Relaxed surfaces of NaIn2Ga (Pnma)

Miller indices refer to the conventional cell with roughly a = 7.4 Å, b = 4.9 Å, c = 11.2 Å. A slab's termination, or an adsorbate's site, needn't be the most stable one. Unless it was free, the lattice is the bulk crystal's, which may come from another functional.

A (210) slab (16 Ga, 32 In and 16 Na atoms), relaxed in r2SCAN+rVV10:
64
Lattice="10.9876 0 0 0 11.8832 0 0 0 25.7355" pbc="T T F"
Na 3.537 2.155 7.534
Na 1.957 8.096 7.534
Ga 3.672 5.427 7.75
Ga 1.821 11.369 7.75
In 1.019 4.794 8.127
In 4.475 10.736 8.127
In 0.451 1.794 8.284
In 5.043 7.736 8.284
In 5.8 4.041 8.802
In 10.681 9.982 8.802
In 6.47 1.045 8.976
In 10.011 6.987 8.976
Na 8.962 3.725 9.06
Na 7.519 9.666 9.06
Ga 9.22 0.483 9.399
Ga 7.261 6.425 9.399
Ga 1.849 3.145 10.401
Ga 3.645 9.086 10.401
Na 3.473 5.865 10.759
Na 2.021 11.807 10.759
In 4.416 2.528 11.102
In 1.078 8.469 11.102
In 0.389 5.392 11.224
In 5.105 11.333 11.224
In 10.609 1.887 11.56
In 5.872 7.829 11.56
In 6.521 4.743 11.825
In 9.96 10.684 11.825
Na 7.505 1.454 12.197
Na 8.977 7.395 12.197
Ga 9.179 4.152 12.413
Ga 7.303 10.093 12.413
Ga 3.685 0.815 13.323
Ga 1.809 6.757 13.323
Na 2.011 3.513 13.539
Na 3.483 9.455 13.539
In 1.028 0.225 13.911
In 4.466 6.166 13.911
In 5.115 3.08 14.175
In 0.378 9.022 14.175
In 10.599 5.517 14.512
In 5.882 11.459 14.512
In 9.91 2.44 14.634
In 6.572 8.381 14.634
Na 7.515 5.043 14.976
Na 8.967 10.985 14.976
Ga 7.343 1.823 15.335
Ga 9.139 7.764 15.335
Ga 3.726 4.484 16.337
Ga 1.768 10.426 16.337
Na 3.468 1.242 16.675
Na 2.025 7.184 16.675
In 0.977 3.922 16.76
In 4.517 9.864 16.76
In 0.306 0.926 16.934
In 5.187 6.868 16.934
In 5.945 3.173 17.452
In 10.537 9.115 17.452
In 6.513 0.173 17.608
In 9.969 6.115 17.608
Ga 7.315 5.482 17.986
Ga 9.166 11.423 17.986
Na 9.031 2.813 18.201
Na 7.45 8.754 18.201

A (213) slab (20 Ga, 40 In and 20 Na atoms), relaxed in r2SCAN+rVV10:
80
Lattice="11.8832 0 0 -0.9744 14.0062 0 0 0 26.891" pbc="T T F"
Na 9.59 0.045 7.483
Ga 0.053 13.741 7.911
Na 3.671 1.284 8.051
In 10.433 11.423 8.271
Ga 6.875 1.423 8.535
In 0.29 2.366 8.616
In 9.247 2.963 8.895
In 5.499 3.865 8.919
In 0.15 9.072 8.919
In 1.735 11.882 8.918
In 2.496 4.488 9.087
Ga 7.815 5.325 9.149
Na 11.05 5.709 9.094
Na 4.981 12.454 9.41
In 3.379 9.45 9.484
Ga 8.08 11.884 9.679
Ga 1.916 7.108 10.023
Na 5.089 6.737 10.172
In 6.594 9.651 10.259
In 8.482 0.51 10.826
Na 10.754 13.597 10.759
Ga 2.168 13.683 10.929
In 5.429 1.303 11.117
In 8.337 7.305 11.116
In 1.955 2.195 11.187
In 9.818 10.194 11.162
In 10.701 2.912 11.531
Ga 4.216 3.852 11.473
Na 7.397 3.836 11.835
In -0.352 7.785 11.783
Ga 4.414 10.346 11.994
Na 1.212 10.727 11.978
Na 1.445 5.075 12.594
Ga 10.111 5.485 12.561
In 3.006 7.978 12.622
Na 7.157 11.795 12.807
In 3.9 12.869 13.11
In 6.17 8.434 13.295
Ga 10.36 11.899 13.275
In 10.082 0.438 13.444
In 0.827 13.568 13.447
Ga 0.549 2.107 13.616
In 4.739 5.572 13.596
In 7.009 1.137 13.781
Na 3.752 2.211 14.084
In 7.903 6.029 14.269
Ga 0.798 8.521 14.33
Na 9.464 8.932 14.297
Na 9.697 3.279 14.913
Ga 6.495 3.661 14.897
In 11.261 6.221 15.108
Na 3.511 10.17 15.056
Ga 6.693 10.154 15.418
In 0.208 11.094 15.36
In 1.091 3.812 15.729
In 8.954 11.812 15.704
In 2.572 6.701 15.775
In 5.48 12.704 15.774
Ga 8.741 0.323 15.962
Na 0.155 0.409 16.132
In 2.427 13.496 16.065
In 4.315 4.355 16.632
Na 5.82 7.269 16.719
Ga 8.993 6.898 16.868
Ga 2.829 2.122 17.212
In 7.53 4.556 17.407
Na 5.928 1.552 17.481
Ga 3.093 8.681 17.742
Na -0.141 8.297 17.797
In 8.413 9.518 17.804
In 9.173 2.124 17.973
In 10.759 4.934 17.972
In 5.41 10.141 17.972
In 1.662 11.043 17.996
In 10.619 11.641 18.275
Ga 4.034 12.583 18.356
In 0.476 2.584 18.62
Na 7.238 12.722 18.84
Ga 10.855 0.265 18.98
Na 1.319 13.961 19.408

A (011) slab (12 Ga, 24 In and 12 Na atoms), relaxed in r2SCAN+rVV10:
48
Lattice="7.402 0 0 0 11.9303 0 0 0 27.0852" pbc="T T F"
Na 5.318 4.553 7.467
Na 5.785 10.518 7.467
In 1.411 0.137 7.963
In 2.29 6.102 7.963
In 4.064 1.443 8.626
In 7.039 7.408 8.626
Ga 6.844 1.959 8.749
Ga 4.259 7.925 8.749
Ga 3.112 3.878 9.572
Ga 0.589 9.843 9.572
In 0.296 4.479 9.841
In 3.405 10.445 9.841
In 4.925 5.816 10.505
In 6.178 11.781 10.505
Na 1.679 1.402 11.096
Na 2.022 7.367 11.096
Na 5.37 2.744 11.653
Na 5.733 8.709 11.653
In 2.389 4.273 12.316
In 1.312 10.238 12.316
In 7.058 5.584 12.862
In 4.045 11.549 12.862
Ga 6.918 0.273 13.186
Ga 4.185 6.239 13.186
Ga 3.217 2.07 13.9
Ga 0.484 8.035 13.9
In 0.344 2.725 14.223
In 3.357 8.69 14.223
In 5.013 4.036 14.769
In 6.09 10.001 14.769
Na 2.032 5.564 15.432
Na 1.669 11.529 15.432
Na 5.38 0.941 15.989
Na 5.723 6.906 15.989
In 2.477 2.492 16.58
In 1.224 8.457 16.58
In 7.106 3.829 17.245
In 3.997 9.794 17.245
Ga 4.29 4.431 17.513
Ga 6.813 10.396 17.513
Ga 3.143 0.384 18.336
Ga 0.558 6.349 18.336
In 0.363 0.901 18.459
In 3.338 6.866 18.459
In 5.112 2.206 19.122
In 5.991 8.171 19.122
Na 2.084 3.755 19.619
Na 1.617 9.72 19.619

A (102) slab (12 Ga, 24 In and 12 Na atoms), relaxed in r2SCAN+rVV10:
48
Lattice="4.6482 0 0 0 18.436 0 0 0 27.2376" pbc="T T F"
Na 1.162 1.079 7.333
Na 3.486 10.393 7.429
In 3.486 3.343 8.017
Ga 1.162 7.978 8.022
In 3.486 13.832 8.114
In 3.486 16.778 8.287
In 1.162 5.207 8.437
Ga 1.162 12.363 8.411
Ga 3.486 0.96 9.586
In 3.486 7.969 9.688
In 1.162 14.837 9.968
Ga 3.486 5.212 10.205
In 1.162 10.032 10.154
In 1.162 17.858 10.218
Na 1.162 2.892 10.741
Na 3.486 12.395 11.023
Na 1.162 6.725 11.753
Na 3.486 16.202 11.973
In 3.486 1.223 12.467
In 3.486 9.129 12.513
Ga 1.162 13.918 12.566
In 3.486 4.272 12.85
In 1.162 11.143 13.028
Ga 1.162 18.14 13.023
Ga 3.486 6.844 14.214
In 3.486 13.841 14.21
In 1.162 2.277 14.387
Ga 3.486 11.066 14.672
In 1.162 15.855 14.725
In 1.162 5.326 14.771
Na 1.162 8.783 15.265
Na 3.486 18.26 15.485
Na 1.162 12.59 16.215
Na 3.486 3.657 16.496
Ga 1.162 1.337 17.033
In 3.486 7.126 17.02
In 3.486 14.952 17.084
In 3.486 10.147 17.269
In 1.162 17.015 17.549
Ga 1.162 5.589 17.651
In 3.486 1.341 18.801
Ga 3.486 12.622 18.827
In 1.162 8.206 18.95
In 1.162 11.152 19.124
In 1.162 3.205 19.22
Ga 3.486 17.007 19.215
Na 1.162 14.591 19.809
Na 3.486 5.47 19.905

A (211) slab (16 Ga, 32 In and 16 Na atoms), relaxed in r2SCAN+rVV10:
64
Lattice="11.8832 0 0 3.6363 11.3627 0 0 0 25.2808" pbc="T T F"
In 3.208 6.941 7.413
Ga 4.11 2.477 7.94
Na 7.375 2.762 7.88
In 5.985 7.688 7.967
Na 9.499 8.33 8.146
Na 13.231 4.34 8.181
In 1.767 1.17 8.308
In 10.682 1.706 8.254
Ga 10.036 4.365 8.501
Ga 12.793 8.074 8.545
In 5.584 0.207 8.579
Na 3.52 9.942 8.588
In 12.159 10.885 8.617
Ga 6.789 10.199 8.907
In 4.63 4.93 9.173
In 7.771 5.706 9.239
In 11.307 6.241 10.06
In 2.608 6.941 10.568
Ga 12.39 2.037 10.703
Na 3.717 2.137 11.033
Ga 6.496 3.841 11.033
In 10.11 0.398 11.113
In 7.024 1.099 11.126
Ga 8.973 7.373 11.229
Na 5.834 7.762 11.243
Na 9.66 3.548 11.423
In 8.458 10.15 11.365
In 5.41 10.963 11.373
Na 11.735 9.126 11.508
Ga 3.13 9.366 11.819
In 13.006 4.408 11.981
In 4.241 5.04 12.338
In 7.642 5.585 12.943
In 10.761 6.217 13.3
Ga 8.753 1.259 13.462
Na 12.031 1.498 13.772
In 3.425 0.475 13.916
Na 14.107 7.077 13.858
In 10.11 11.024 13.908
Na 6.049 2.863 14.038
Ga 2.911 3.252 14.052
Ga 5.387 6.783 14.248
Na 8.166 8.488 14.247
In 4.859 9.526 14.155
In 13.656 10.227 14.168
Ga 11.377 8.588 14.578
In 9.276 3.684 14.713
In 12.459 4.384 15.22
In 4.113 4.919 16.042
In 7.253 5.695 16.108
Ga 5.094 0.426 16.374
Na 8.363 0.683 16.693
Ga 10.973 2.551 16.736
In 6.299 10.418 16.701
In 15.244 11.103 16.664
Ga 13.73 6.26 16.78
In 13.085 8.919 17.027
In 10.116 9.454 16.973
Na 2.384 2.295 17.135
Na 10.535 6.285 17.1
In 5.898 2.937 17.314
Ga 7.774 8.148 17.341
Na 4.509 7.862 17.401
In 8.675 3.684 17.868

A (213) slab (20 Ga, 40 In and 20 Na atoms), relaxed in r2SCAN+rVV10:
80
Lattice="11.8832 0 0 -0.9744 14.0062 0 0 0 26.7585" pbc="T T F"
Ga 0.134 13.804 7.917
Na 3.702 1.414 7.992
Na 8.654 8.674 8.051
In 10.404 11.547 8.122
In 0.316 2.403 8.504
Ga 6.881 1.629 8.573
In 9.301 2.964 8.741
In 5.478 4.046 8.828
In 1.734 11.828 8.827
In 0.072 9.122 8.931
In 2.482 4.537 9.038
Ga 7.855 5.406 8.975
Na 11.08 5.677 9.098
In 3.39 9.441 9.389
Na 4.966 12.488 9.352
Ga 8.073 11.898 9.566
Ga 1.891 7.144 9.949
Na 5.093 6.797 10.179
In 6.557 9.709 10.288
In 8.5 0.516 10.687
Na 10.707 13.612 10.676
Ga 2.109 13.691 10.808
In 5.395 1.29 11.066
In 1.937 2.211 11.105
In 8.308 7.264 11.132
In 9.799 10.219 11.116
In 10.704 2.878 11.443
Ga 4.22 3.837 11.398
Na 7.407 3.853 11.697
In -0.387 7.788 11.735
Ga 4.368 10.381 11.936
Na 1.183 10.743 11.906
Na 1.459 5.082 12.519
Ga 10.135 5.444 12.502
In 2.971 8.01 12.532
Na 7.146 11.826 12.748
In 3.871 12.889 13.056
Ga 10.347 11.916 13.212
In 6.143 8.426 13.252
In 10.078 0.437 13.381
In 0.831 13.569 13.378
Ga 0.561 2.09 13.546
In 4.766 5.58 13.506
In 7.038 1.117 13.702
Na 3.763 2.18 14.011
In 7.938 5.996 14.226
Na 9.449 8.924 14.24
Ga 0.774 8.562 14.257
Ga 6.54 3.626 14.822
Na 9.726 3.263 14.853
In 11.296 6.218 15.023
Na 3.502 10.153 15.062
In 0.205 11.129 15.316
Ga 6.689 10.169 15.36
In 1.11 3.787 15.643
In 2.601 6.742 15.626
In 8.972 11.795 15.653
In 5.514 12.716 15.693
Ga 8.8 0.315 15.951
Na 0.202 0.394 16.083
In 2.409 13.49 16.072
In 4.352 4.298 16.47
Na 5.816 7.209 16.58
Ga 9.018 6.862 16.81
Ga 2.836 2.108 17.192
Na 5.942 1.518 17.407
In 7.518 4.565 17.369
Na -0.171 8.33 17.66
In 8.427 9.47 17.72
In 10.836 4.884 17.828
Ga 3.054 8.6 17.783
In 9.175 2.178 17.932
In 5.431 9.96 17.931
In 1.608 11.043 18.018
Ga 4.028 12.377 18.186
In 10.593 11.603 18.254
In 0.505 2.459 18.637
Na 2.255 5.332 18.707
Ga 10.774 0.203 18.842
Na 7.207 12.592 18.767

A (013) slab (16 Ga, 32 In and 16 Na atoms), relaxed in r2SCAN+rVV10:
64
Lattice="7.402 0 0 0 17.7532 0 0 0 25.4667" pbc="T T F"
In 1.438 7.954 7.478
In 2.263 16.83 7.478
Na 2.08 2.375 7.626
Ga 0.719 5.28 7.629
Na 1.621 11.251 7.626
Ga 2.982 14.157 7.629
In 3.444 5.652 8.28
In 0.257 14.528 8.28
In 7.023 -0.001 8.572
Na 5.826 3.237 8.641
In 4.08 8.876 8.572
Na 5.277 12.114 8.641
Ga 4.303 0.412 8.866
Ga 6.8 9.288 8.866
In 6.117 6.558 9.315
In 4.987 15.435 9.315
In 1.372 4.291 10.262
In 2.329 13.168 10.262
Ga 0.526 1.602 10.655
Na 1.661 7.596 10.746
Ga 3.175 10.479 10.655
Na 2.04 16.472 10.746
In 3.397 1.981 11.046
In 0.304 10.858 11.046
In 4.049 5.27 11.47
In 7.054 14.147 11.47
Ga 6.89 5.62 11.879
Na 5.371 8.515 11.866
Ga 4.213 14.496 11.879
Na 5.732 17.391 11.866
In 6.025 2.937 12.254
In 5.078 11.814 12.254
In 1.377 0.713 13.213
In 2.324 9.59 13.213
Na 1.67 4.013 13.601
Ga 3.189 6.908 13.588
Na 2.031 12.89 13.601
Ga 0.512 15.784 13.588
In 0.348 7.257 13.997
In 3.353 16.134 13.997
In 4.005 1.67 14.421
In 7.098 10.546 14.421
Na 5.362 4.932 14.721
Na 5.741 13.808 14.721
Ga 6.876 2.049 14.811
Ga 4.227 10.925 14.811
In 5.073 8.236 15.204
In 6.03 17.113 15.204
In 2.416 5.969 16.152
In 1.286 14.846 16.152
Ga 3.099 3.239 16.601
Ga 0.602 12.116 16.601
Na 1.576 0.414 16.826
Na 2.125 9.29 16.826
In 0.379 3.652 16.895
In 3.322 12.528 16.895
In 7.145 6.876 17.186
In 3.958 15.753 17.186
Na 5.322 1.276 17.841
Ga 4.42 7.248 17.838
Na 5.781 10.153 17.841
Ga 6.683 16.124 17.838
In 5.139 4.574 17.988
In 5.964 13.45 17.988

A (112) slab (16 Ga, 32 In and 16 Na atoms), relaxed in r2SCAN+rVV10 with the first 25 atoms held:
64
Lattice="8.7404 0 0 -3.7967 13.5169 0 0 0 27.6682" pbc="T T F"
Na 1.664 1.757 11.617
In 3.234 4.711 11.57
Ga 4.087 13.212 11.568
In -2.229 11.738 12.386
Na 1.002 12.923 12.354
In 7.174 2.108 12.749
In 0.242 4.771 12.678
In 0.1 9.725 12.742
In 3.519 10.67 12.685
In 5.848 8.657 13.041
Na 2.617 7.472 13.073
Na 5.752 5.121 13.81
In 4.182 2.168 13.856
Ga -0.468 7.183 13.859
Ga 2.277 0.115 14.291
Ga 2.667 4.47 14.336
In 0.762 2.418 14.77
Ga 1.615 10.919 14.768
Na 4.136 12.981 14.817
In 4.039 9.446 15.585
Na -1.47 10.63 15.554
In 6.51 2.478 15.878
In 6.368 7.432 15.942
In 1.047 8.378 15.885
In 0.905 13.332 15.949
Na 1.792 9.559 7.427
In 0.39 6.611 7.589
Ga 7.268 4.579 7.77
Ga -1.188 8.858 8.066
Na 4.155 3.871 8.169
In 5.701 6.881 8.344
Ga 1.841 1.732 8.362
Na 7.34 1.631 8.803
In 4.115 0.447 9.26
In 2.802 7.003 9.428
In 2.625 12.03 9.417
In -2.866 12.871 9.371
In 0.942 4.212 9.495
Na 5.034 9.717 9.776
In -0.482 10.97 9.77
In 6.689 4.421 10.608
Ga 1.992 9.491 10.612
Na -0.475 7.323 10.708
Ga 4.799 2.394 11.089
Ga 5.176 6.744 11.162
Na 0.115 5.198 16.249
In 3.355 6.334 16.245
Na 3.283 2.891 16.885
Ga 5.751 4.923 17.031
In -2.151 13.487 17.031
Ga 0.098 2.187 17.597
Ga 4.762 11.378 17.572
In 6.946 0.099 18.093
Ga -0.761 8.628 18.112
Na 1.712 10.658 18.303
In 1.646 7.2 18.815
Na 4.854 8.534 19.016
In -1.57 11.163 18.997
In 3.976 0.156 19.057
In 3.846 5.182 19.205
In -1.587 6.165 19.195
In 0.664 4.253 19.325
Na 6.218 2.917 19.58
Ga 2.734 2.581 19.867

A (212) slab (20 Ga, 40 In and 20 Na atoms), relaxed in r2SCAN+rVV10 with the first 29 atoms held:
80
Lattice="11.8832 0 0 -4.6107 12.4201 0 0 0 27.5959" pbc="T T F"
In 0.211 11.267 11.543
In 10.171 0.458 11.551
In 7.061 1.153 11.72
In -2.899 11.962 11.712
Na 3.776 2.173 11.811
Ga 6.675 10.323 11.786
In -0.593 6.403 12.055
Ga 6.539 3.802 12.375
Na 9.718 3.484 12.502
In 2.517 6.935 12.533
In 1.12 4.135 13.291
Na 5.802 7.586 13.322
Ga 8.98 7.268 13.449
In 4.229 4.667 13.769
Ga 8.845 0.747 14.038
Na -0.14 8.897 14.013
In -3.425 9.917 14.104
In 1.924 11.528 14.112
Ga 3.038 8.973 14.348
In 5.348 10.612 14.273
In -1.186 12.224 14.281
Na 0.14 0.823 14.372
In 7.654 5.053 14.616
Ga 2.903 2.452 14.937
Na 6.081 2.134 15.063
In -1.12 5.585 15.094
In 9.367 2.785 15.853
Na 2.166 6.236 15.884
Ga 5.344 5.918 16.01
In 8.477 6.689 8.021
In -1.919 9.263 7.996
Na 1.355 10.176 8.094
Ga 4.553 9.76 8.65
Na 7.238 11.4 8.582
In -0.121 7.113 8.735
Na 7.47 3.526 8.826
In 8.548 0.107 8.984
In 1.87 1.717 8.999
Ga 4.204 3.206 9.006
In 5.579 0.814 9.092
In 10.759 2.328 9.093
Ga -1.441 11.709 9.138
In 2.937 7.65 9.395
Ga -1.652 5.015 9.706
Na 1.543 4.69 9.858
In 6.492 8.284 9.866
In 4.798 5.483 10.537
Ga 0.748 8.622 10.991
Na -2.393 8.927 11.02
In 7.92 5.95 11.164
Ga 0.571 2.093 11.534
Na 3.47 10.186 11.523
In 0.607 3.36 16.362
Na 8.14 7.632 16.531
In 4.809 8.587 16.589
Ga 0.563 11.909 16.589
In -1.722 10.209 16.726
In 1.712 9.344 16.807
In 7.072 10.866 16.791
Ga -0.535 7.648 16.86
Na 3.78 12.002 16.884
In 3.989 3.731 17.326
Ga 11.136 1.092 17.368
Na 2.422 0.837 17.844
In 7.157 4.4 17.813
In 5.731 1.54 18.376
Na -1.538 5.135 18.521
Ga 1.693 4.76 18.627
In 8.938 2.155 18.974
In 6.277 8.988 19.247
Na 4.447 6.313 19.309
In 1.171 7.453 19.273
In 3.366 9.699 19.339
Ga -3.213 10.513 19.26
Ga 7.757 6.674 19.443
In -1.78 8.111 19.431
In 0.164 2.661 19.512
Na 0.121 10.813 19.735
Ga 7.412 0.035 19.89
Na 6.04 12.062 20.205

A (302) slab (20 Ga, 40 In and 20 Na atoms), relaxed in r2SCAN+rVV10:
80
Lattice="4.6482 0 0 0 36.1345 0 0 0 25.8738" pbc="T T F"
In 1.162 9.303 7.667
Na 1.162 5.968 7.884
In 3.486 20.884 8.121
Ga 1.162 12.067 8.16
In 1.162 16.727 8.174
In 3.486 29.124 8.244
Na 3.486 14.255 8.323
Ga 3.486 18.135 8.305
Na 3.486 24.492 8.26
Na 1.162 32.094 8.277
In 3.486 3.682 8.494
Ga 3.486 8.19 8.64
Ga 1.162 2.253 8.727
In 1.162 27.24 8.795
In 1.162 35.598 8.929
In 3.486 10.956 9.472
In 1.162 22.261 9.49
In 3.486 34.003 10.051
Ga 3.486 31.213 10.229
Na 1.162 19.199 10.332
Ga 1.162 24.92 10.366
In 3.486 6.067 10.463
Ga 1.162 15.15 10.568
In 1.162 29.596 10.557
Na 3.486 1.266 10.678
In 3.486 16.819 10.83
Na 1.162 8.821 10.873
In 1.162 3.977 10.986
Ga 3.486 21.259 10.99
In 1.162 12.378 11.082
Na 3.486 27.108 11.174
In 3.486 23.925 11.718
In 1.162 35.371 11.928
Na 1.162 32.22 12.356
In 3.486 10.666 12.61
Ga 1.162 1.914 12.849
Ga 3.486 7.841 12.774
Na 3.486 14.223 12.79
In 3.486 19.205 12.846
In 1.162 6.247 12.931
In 3.486 29.888 12.943
In 1.162 16.929 13.028
Ga 3.486 34.22 13.025
Na 1.162 21.911 13.084
Ga 1.162 28.294 13.099
In 1.162 25.469 13.264
Na 3.486 3.914 13.518
In 3.486 0.763 13.946
In 1.162 12.209 14.156
Na 1.162 9.026 14.7
In 3.486 23.756 14.792
Ga 1.162 14.875 14.884
In 3.486 32.158 14.888
In 1.162 19.316 15.044
Na 3.486 27.314 15.001
Na 1.162 34.869 15.196
In 3.486 6.539 15.316
Ga 3.486 20.985 15.306
In 1.162 30.068 15.411
Ga 3.486 11.214 15.508
Na 3.486 16.936 15.542
Ga 1.162 4.921 15.645
In 1.162 2.131 15.823
In 3.486 13.874 16.384
In 1.162 25.178 16.401
In 3.486 0.537 16.944
In 3.486 8.895 17.078
Ga 3.486 33.881 17.147
Ga 1.162 27.944 17.233
In 1.162 32.453 17.379
Na 3.486 4.041 17.597
In 1.162 7.011 17.63
Na 1.162 11.642 17.614
Ga 1.162 17.999 17.569
Na 1.162 21.88 17.55
In 3.486 19.407 17.7
Ga 3.486 24.067 17.714
In 1.162 15.251 17.753
Na 3.486 30.167 17.99
In 3.486 26.831 18.207

A (112) slab (16 Ga, 32 In and 16 Na atoms), relaxed in r2SCAN+rVV10 with the first 25 atoms held:
64
Lattice="8.7404 0 0 -3.7967 13.5169 0 0 0 26.8825" pbc="T T F"
In 6.368 7.432 10.998
In 0.905 13.332 11.005
Na 0.146 5.18 11.329
In 3.376 6.364 11.297
Na 3.28 2.829 12.065
Ga 5.801 4.891 12.114
In -2.087 13.392 12.112
Ga 4.749 11.339 12.547
Ga 0.195 2.177 12.592
In 7.031 0.125 13.026
Ga -0.857 8.626 13.024
Na 1.664 10.688 13.073
In 1.568 7.153 13.841
Na 4.798 8.337 13.81
In 4.039 0.185 14.134
In -1.424 6.085 14.141
In 3.896 5.139 14.197
In -1.567 11.039 14.204
Na 6.414 2.887 14.529
In 0.904 4.071 14.497
Na 0.808 0.536 15.265
Ga 3.329 2.598 15.314
In 4.182 11.099 15.312
Ga 2.277 9.047 15.746
Ga 2.667 13.402 15.792
Na 1.127 12.853 7.318
In 3.588 10.485 7.605
In 0.118 9.651 7.735
In -2.227 11.462 7.682
Na 2.502 7.226 7.809
In 7.157 2.148 7.882
In 0.144 4.621 7.926
In 5.729 8.427 8.093
Na 5.645 5.132 8.667
In 4.209 2.179 8.841
Ga -0.569 7.142 8.791
Ga 2.332 0.098 9.254
Ga 2.593 4.431 9.292
Ga 1.679 10.904 9.808
Na 4.163 12.933 9.753
In 0.796 2.321 9.855
In 4.071 9.497 10.604
Na -1.426 10.608 10.702
In 1.017 8.371 10.847
In 6.544 2.502 10.94
In 0.761 11.355 16.215
Ga 5.442 6.319 16.287
Na -0.772 8.384 16.299
Na 2.374 6.099 16.741
In -0.926 4.834 17.121
In 1.443 2.847 17.471
In 4.721 8.774 17.55
In -2.25 11.38 17.473
In 4.687 3.809 17.56
In 7.041 1.844 17.657
Na 3.836 0.546 18.002
Ga 0.536 0.413 18.456
In 1.852 8.647 18.526
Na 3.228 11.79 18.704
Ga 0.211 10.947 18.947
Ga 0.314 6.377 19.09
Ga 2.328 4.684 19.392
Na 5.4 6.189 19.605
In -1.361 8.774 19.552

A (212) slab (20 Ga, 40 In and 20 Na atoms), relaxed in r2SCAN+rVV10 with the first 30 atoms held:
80
Lattice="11.8832 0 0 -4.6107 12.4201 0 0 0 27.9473" pbc="T T F"
In 6.153 8.285 11.617
In 4.756 5.485 12.375
Na -2.445 8.936 12.406
Ga 0.733 8.618 12.533
In 7.866 6.017 12.853
Ga 0.598 2.097 13.122
Na 3.497 10.247 13.097
In 10.171 0.458 13.196
In 0.211 11.267 13.188
In 7.061 1.153 13.365
Ga 6.675 10.323 13.431
In -2.899 11.962 13.357
Na 3.776 2.173 13.456
In -0.593 6.403 13.7
Ga 6.539 3.802 14.02
Na 9.718 3.484 14.147
In 2.517 6.935 14.178
In 1.12 4.135 14.937
Na 5.802 7.586 14.968
Ga 8.98 7.268 15.094
In 4.229 4.667 15.415
Ga 8.845 0.747 15.683
Na -0.14 8.897 15.659
In -3.425 9.917 15.749
In 1.924 11.528 15.758
In 5.348 10.612 15.918
In -1.186 12.224 15.927
Na 0.14 0.823 16.017
Ga 3.038 8.973 15.993
In 7.654 5.053 16.261
Na 3.66 0.393 7.703
Ga -3.588 11.239 7.751
Ga 7.798 4.459 8.01
In 0.301 1.481 8.097
In 5.402 3.169 8.114
Na -0.866 4.806 8.127
Ga 6.854 0.765 8.249
In 9.283 2.055 8.157
In 2.463 3.682 8.196
In 6.692 9.139 8.47
Na 4.986 6.329 8.694
Ga 1.823 6.252 9
In -2.009 9.55 9.115
Na 1.327 10.193 9.483
In 8.271 6.766 9.67
Ga 4.437 9.826 9.905
In -0.384 7.339 10.182
In 8.472 0.103 10.604
Ga 4.146 3.454 10.638
Na 7.092 11.558 10.618
In 1.913 1.764 10.663
In 5.391 0.866 10.768
In 10.674 2.484 10.878
Na 7.374 3.451 10.928
Ga -1.515 11.638 10.858
In 3.002 7.708 11.013
Ga -1.759 5.183 11.387
Na 1.419 4.779 11.679
Ga 2.893 2.465 16.548
Na 6.078 2.146 16.584
In -1.089 5.648 16.823
In 9.318 2.831 17.387
Ga 5.342 6.041 17.727
Na 2.168 6.28 17.721
In 0.737 3.371 18.1
Ga 0.5 11.744 18.342
In 4.776 8.7 18.386
In -1.9 10.239 18.357
Na 8.047 7.625 18.461
In 1.699 9.258 18.5
In 6.991 10.966 18.534
Ga -0.616 7.767 18.632
In 3.999 3.8 18.85
Na 3.715 11.832 18.772
Ga 11.016 1.355 19.169
In 7.156 4.479 19.268
Na 2.425 0.88 19.465
In 5.8 1.613 19.738
Na -1.381 4.944 20.092
In 8.623 2.166 20.366
